Relaxed structures: P63/mmc Tb(10-11) on Im-3m Nb(110)

2 cells of Tb(10-11) on 6 of Nb(110), with [2-1-1-3] along [001]; the film is strained by +1.3% and −3.1% in the plane and +0.7% along its normal. The learned potential PET-MAD placed the film on the substrate, for up to three pairs of terminations. DFT then relaxed up to 6 Å on each side of the interface, with the rest of the substrate held and the rest of the film rigid, and the same atoms of each slab alone.

The interface (Nb30Tb20), relaxed in r2SCAN+rVV10:
50
Lattice="-3.8039 -5.3795 0 4.7548 -5.3795 0 0 0 38.4" pbc="T T F"
Nb -0.002 -8.073 7.597
Nb -0.953 -5.383 7.597
Nb 1.899 -5.383 7.597
Nb -1.904 -2.694 7.597
Nb 0.948 -2.694 7.597
Nb -0.002 -0.004 7.597
Nb 1.9 -9.416 9.823
Nb -1.904 -6.726 9.823
Nb 0.949 -6.726 9.823
Nb 3.802 -6.726 9.823
Nb -0.002 -4.036 9.823
Nb 2.851 -4.036 9.823
Nb 0 -8.069 12.17
Nb -0.951 -5.38 12.17
Nb 1.902 -5.38 12.17
Nb -1.902 -2.69 12.17
Nb 0.951 -2.69 12.17
Nb 0 0 12.17
Nb -1.894 -6.717 14.491
Nb 0.949 -6.719 14.515
Nb -2.834 -4.038 14.517
Nb -0.002 -4.042 14.503
Nb 2.835 -4.015 14.502
Nb -0.953 -1.348 14.504
Nb 0.947 -10.685 16.708
Nb 0.908 -2.629 16.715
Nb 0.015 -8.099 16.77
Nb 1.874 -5.425 16.83
Nb 2.866 -8.032 16.868
Nb -0.904 -5.438 16.855
Tb 4.049 -6.317 19.371
Tb 1.692 -3.664 19.351
Tb 0.663 -6.92 19.596
Tb -1.837 -4.192 19.627
Tb 0.246 -9.421 22.125
Tb -2.134 -6.738 22.139
Tb 2.936 -7.317 22.473
Tb 0.554 -4.614 22.47
Tb 0.265 -7.107 24.805
Tb -2.112 -4.417 24.805
Tb 2.968 -4.955 25.253
Tb 0.591 -2.265 25.253
Tb 2.639 -7.49 27.615
Tb 0.261 -4.8 27.615
Tb -0.838 -8.041 28.083
Tb -3.215 -5.351 28.083
Tb 2.588 -5.199 30.279
Tb 0.211 -2.509 30.279
Tb 1.525 -8.487 30.717
Tb -0.853 -5.798 30.717

The strained slab of P63/mmc Tb(10-11) alone (Tb20), relaxed in r2SCAN+rVV10:
20
Lattice="-3.8039 -5.3795 0 4.7548 -5.3795 0 0 0 25.6" pbc="T T F"
Tb 3.971 -6.32 7.192
Tb 1.594 -3.628 7.19
Tb 0.608 -6.898 7.616
Tb -1.77 -4.209 7.612
Tb 0.207 -9.438 9.808
Tb -2.17 -6.747 9.809
Tb 2.916 -7.297 10.265
Tb 0.538 -4.605 10.264
Tb 0.23 -7.138 12.572
Tb -2.147 -4.448 12.572
Tb 2.933 -4.986 13.021
Tb 0.555 -2.296 13.021
Tb 2.603 -7.521 15.382
Tb 0.226 -4.831 15.382
Tb -0.873 -8.072 15.85
Tb -3.25 -5.383 15.85
Tb 2.553 -5.23 18.046
Tb 0.175 -2.54 18.046
Tb 1.489 -8.519 18.485
Tb -0.888 -5.829 18.485
